Relaxed surfaces of Ag3VO4 (I-42m)

Miller indices refer to the conventional cell with roughly a = 5.0 Å, c = 9.7 Å. A slab's termination, or an adsorbate's site, needn't be the most stable one. Unless it was free, the lattice is the bulk crystal's, which may come from another functional.

A (110) slab with OH added as an adsorbate (9 Ag, 1 H, 13 O and 3 V atoms, net moment 1 μB), relaxed in r2SCAN with the first 17 atoms held:
26
Lattice="6.0379 0 0 -1.9442 5.7164 0 0 0 25.1065" pbc="T T F"
O 1.29 3.358 6.3
Ag -0.689 3.418 6.741
V 2.083 2.968 7.741
O 2.329 1.278 7.774
O 3.606 3.824 7.768
Ag 0.507 0.133 8.004
O 1.24 3.436 9.196
Ag 3.019 0 9.546
Ag -0.972 2.858 9.546
O 5.231 0.578 9.895
V 0 0 11.303
O 1.627 0.567 11.303
Ag 2.047 2.858 11.303
O 4.081 3.993 11.303
O 5.231 0.578 12.712
Ag 3.019 0 13.061
Ag -0.972 2.858 13.061
O 1.464 3.46 13.407
O -0.484 5.399 14.607
O 3.275 1.742 14.703
V 2.072 2.97 14.948
H 2.001 0.175 15.247
Ag 5.471 0.648 15.152
O 2.833 4.286 15.755
O 0.733 2.418 15.889
Ag -1.124 3.554 15.855

A (110) slab with OH added as an adsorbate (9 Ag, 1 H, 13 O and 3 V atoms, net moment 1 μB), relaxed in r2SCAN with the first 17 atoms held:
26
Lattice="6.0379 0 0 -1.9442 5.7164 0 0 0 25.1065" pbc="T T F"
O 1.29 3.358 6.3
Ag -0.689 3.418 6.741
V 2.083 2.968 7.741
O 2.329 1.278 7.774
O 3.606 3.824 7.768
Ag 0.507 0.133 8.004
O 1.24 3.436 9.196
Ag 3.019 0 9.546
Ag -0.972 2.858 9.546
O 5.231 0.578 9.895
V 0 0 11.303
O 1.627 0.567 11.303
Ag 2.047 2.858 11.303
O 4.081 3.993 11.303
O 5.231 0.578 12.712
Ag 3.019 0 13.061
Ag -0.972 2.858 13.061
O 1.217 3.402 13.323
O 1.54 0.953 14.608
V 1.729 2.657 14.798
Ag -1.684 4.973 14.784
O 3.4 3.064 15.088
O 4.045 0.039 15.155
Ag 5.155 1.721 15.767
H 1.551 5.355 15.844
O 0.678 3.169 16.031

A (110) slab with OH added as an adsorbate (9 Ag, 1 H, 13 O and 3 V atoms, net moment 1 μB), relaxed in r2SCAN with the first 17 atoms held:
26
Lattice="6.0379 0 0 -1.9442 5.7164 0 0 0 25.1065" pbc="T T F"
O 1.29 3.358 6.3
Ag -0.689 3.418 6.741
V 2.083 2.968 7.741
O 2.329 1.278 7.774
O 3.606 3.824 7.768
Ag 0.507 0.133 8.004
O 1.24 3.436 9.196
Ag 3.019 0 9.546
Ag -0.972 2.858 9.546
O 5.231 0.578 9.895
V 0 0 11.303
O 1.627 0.567 11.303
Ag 2.047 2.858 11.303
O 4.081 3.993 11.303
O 5.231 0.578 12.712
Ag 3.019 0 13.061
Ag -0.972 2.858 13.061
O 1.168 3.592 13.155
O 3.087 1.978 13.961
Ag -1.507 5.69 14.56
V 1.945 3.064 14.701
O 0.532 4.838 15.263
O 0.884 2.075 15.624
O 3.074 4.023 15.594
Ag 4.991 3.054 15.871
H 0.918 5.412 15.937

A (110) slab with OH added as an adsorbate (9 Ag, 1 H, 13 O and 3 V atoms, net moment 1 μB), relaxed in r2SCAN with the first 17 atoms held:
26
Lattice="6.0379 0 0 -1.9442 5.7164 0 0 0 25.1065" pbc="T T F"
O 1.29 3.358 6.3
Ag -0.689 3.418 6.741
V 2.083 2.968 7.741
O 2.329 1.278 7.774
O 3.606 3.824 7.768
Ag 0.507 0.133 8.004
O 1.24 3.436 9.196
Ag 3.019 0 9.546
Ag -0.972 2.858 9.546
O 5.231 0.578 9.895
V 0 0 11.303
O 1.627 0.567 11.303
Ag 2.047 2.858 11.303
O 4.081 3.993 11.303
O 5.231 0.578 12.712
Ag 3.019 0 13.061
Ag -0.972 2.858 13.061
O 1.198 3.378 13.375
O 1.81 1.095 14.728
V 1.936 2.844 14.883
O 3.62 3.107 14.856
Ag -0.08 0.318 15.02
O 2.078 5.282 14.989
H 1.448 5.684 15.605
Ag -0.724 3.119 15.957
O 1.245 3.147 16.416

A (110) slab (9 Ag, 12 O and 3 V atoms), relaxed in r2SCAN with the first 17 atoms held:
24
Lattice="6.0379 0 0 -1.9442 5.7164 0 0 0 25.1065" pbc="T T F"
O 1.29 3.358 6.3
Ag -0.689 3.418 6.741
V 2.083 2.968 7.741
O 2.329 1.278 7.774
O 3.606 3.824 7.768
Ag 0.507 0.133 8.004
O 1.24 3.436 9.196
Ag 3.019 0 9.546
Ag -0.972 2.858 9.546
O 5.231 0.578 9.895
V 0 0 11.303
O 1.627 0.567 11.303
Ag 2.047 2.858 11.303
O 4.081 3.993 11.303
O 5.231 0.578 12.712
Ag 3.019 0 13.061
Ag -0.972 2.858 13.061
O 1.315 3.493 13.38
O 3.049 1.694 14.561
V 2.032 2.995 14.864
Ag 5.69 0.649 15.128
O 2.993 4.302 15.544
Ag -1.09 3.566 15.798
O 0.699 2.489 15.89

A (110) slab with OH added as an adsorbate (9 Ag, 1 H, 13 O and 3 V atoms, net moment 1 μB), relaxed in HSE06+D4 with the first 17 atoms held:
26
Lattice="6.0379 0 0 -1.9442 5.7164 0 0 0 25.1065" pbc="T T F"
O 1.29 3.358 6.3
Ag -0.689 3.418 6.741
V 2.083 2.968 7.741
O 2.329 1.278 7.774
O 3.606 3.824 7.768
Ag 0.507 0.133 8.004
O 1.24 3.436 9.196
Ag 3.019 0 9.546
Ag -0.972 2.858 9.546
O 5.231 0.578 9.895
V 0 0 11.303
O 1.627 0.567 11.303
Ag 2.047 2.858 11.303
O 4.081 3.993 11.303
O 5.231 0.578 12.712
Ag 3.019 0 13.061
Ag -0.972 2.858 13.061
O 1.255 3.387 13.394
O 1.438 1.062 14.795
Ag 4.279 5.016 14.788
V 1.668 2.715 14.897
O 3.356 3.08 15.256
O 4.01 0.145 15.372
Ag 5.042 1.832 15.797
O 0.526 3.272 16.031
H 1.419 5.617 16.04

A (110) slab (9 Ag, 12 O and 3 V atoms), relaxed in HSE06+D4 with the first 17 atoms held:
24
Lattice="6.0379 0 0 -1.9442 5.7164 0 0 0 25.1065" pbc="T T F"
O 1.29 3.358 6.3
Ag -0.689 3.418 6.741
V 2.083 2.968 7.741
O 2.329 1.278 7.774
O 3.606 3.824 7.768
Ag 0.507 0.133 8.004
O 1.24 3.436 9.196
Ag 3.019 0 9.546
Ag -0.972 2.858 9.546
O 5.231 0.578 9.895
V 0 0 11.303
O 1.627 0.567 11.303
Ag 2.047 2.858 11.303
O 4.081 3.993 11.303
O 5.231 0.578 12.712
Ag 3.019 0 13.061
Ag -0.972 2.858 13.061
O 1.306 3.489 13.401
O 3.007 1.699 14.572
V 2.005 2.982 14.871
Ag 5.674 0.604 15.145
O 2.963 4.259 15.564
O 0.683 2.47 15.879
Ag -1.119 3.537 15.868

A (110) slab with OH added as an adsorbate (9 Ag, 1 H, 13 O and 3 V atoms, net moment 1 μB), relaxed in HSE06+D4 with the first 17 atoms held:
26
Lattice="6.0379 0 0 -1.9442 5.7164 0 0 0 25.1065" pbc="T T F"
O 1.29 3.358 6.3
Ag -0.689 3.418 6.741
V 2.083 2.968 7.741
O 2.329 1.278 7.774
O 3.606 3.824 7.768
Ag 0.507 0.133 8.004
O 1.24 3.436 9.196
Ag 3.019 0 9.546
Ag -0.972 2.858 9.546
O 5.231 0.578 9.895
V 0 0 11.303
O 1.627 0.567 11.303
Ag 2.047 2.858 11.303
O 4.081 3.993 11.303
O 5.231 0.578 12.712
Ag 3.019 0 13.061
Ag -0.972 2.858 13.061
O 1.423 3.539 13.372
O 3.226 1.801 14.541
O -0.434 5.385 14.537
V 2.056 3.001 14.876
H 1.984 0.234 15.165
Ag 5.472 0.611 15.161
O 2.836 4.254 15.716
O 0.761 2.387 15.806
Ag -1.095 3.542 15.922
